Relaxed point defects in Zr3O (R-3c)

Each is one defect in a periodic cell, named by the atoms that it adds and removes. Nearby atoms may have rearranged, and its site needn't be the most stable one. Unless it was free, the lattice is the bulk crystal's, which may come from another functional.

One interstitial Ga atom (GaO16Zr48, net moment 0.8 μB), relaxed in r2SCAN with the lattice free:
65
Lattice="5.6999 9.8726 0 5.6999 -9.8726 0 0 26.3269 -10.4042" pbc="T T T"
Zr 9.188 23.145 -9.265
Zr 1.202 24.895 -9.265
Zr 6.711 30.936 -9.265
Zr 3.849 16.428 -9.113
Zr 6.62 18.138 -9.108
Zr 3.85 19.75 -9.108
Zr 9.498 19.797 -9.113
Zr 6.632 21.342 -9.108
Zr 3.755 23.005 -9.113
Zr 6.617 24.745 -9.094
Zr 3.873 26.322 -9.094
Zr 6.611 27.91 -9.094
Ga 5.7 13.162 -8.113
O 5.7 19.744 -7.796
O 2.898 24.683 -7.805
O 8.524 24.719 -7.805
O 5.68 29.574 -7.805
Zr 1.94 16.47 -6.497
Zr 7.649 16.452 -6.512
Zr 10.415 18.124 -6.497
Zr 4.714 18.151 -6.498
Zr 1.875 19.701 -6.512
Zr 7.573 19.685 -6.498
Zr 4.815 21.394 -6.498
Zr 7.576 23.077 -6.512
Zr 4.746 24.637 -6.497
Zr 4.778 11.418 -6.4
Zr 7.672 13.235 -6.4
Zr 4.652 14.832 -6.4
O 8.535 8.255 -5.206
O 0.034 13.16 -5.206
O 8.532 18.07 -5.206
O 5.7 13.162 -5.129
Zr 3.884 3.256 -3.895
Zr 6.628 4.945 -3.904
Zr 3.82 6.594 -3.904
Zr 9.488 6.669 -3.895
Zr 6.653 8.201 -3.904
Zr 3.73 9.815 -3.895
Zr 9.461 9.898 -3.919
Zr 0.994 11.537 -3.919
Zr 6.706 11.581 -3.899
Zr 3.829 13.081 -3.899
Zr 6.567 14.823 -3.899
Zr 6.647 18.05 -3.919
O 2.889 1.684 -2.613
O 5.7 6.58 -2.598
O 11.346 6.594 -2.613
O 2.866 11.463 -2.613
Zr 7.691 3.225 -1.354
Zr 1.8 6.534 -1.354
Zr 7.611 9.981 -1.354
Zr 4.751 -1.634 -1.293
Zr 7.588 -0.008 -1.293
Zr 4.762 1.637 -1.293
Zr 1.948 3.313 -1.33
Zr 4.696 5.005 -1.288
Zr 10.406 4.965 -1.33
Zr 7.567 6.497 -1.288
Zr 4.839 8.238 -1.288
Zr 4.747 11.463 -1.33
O 8.496 -4.925 -0.035
O 0.038 0.039 -0.035
O 5.7 -0.002 -0.027
O 8.566 4.882 -0.035
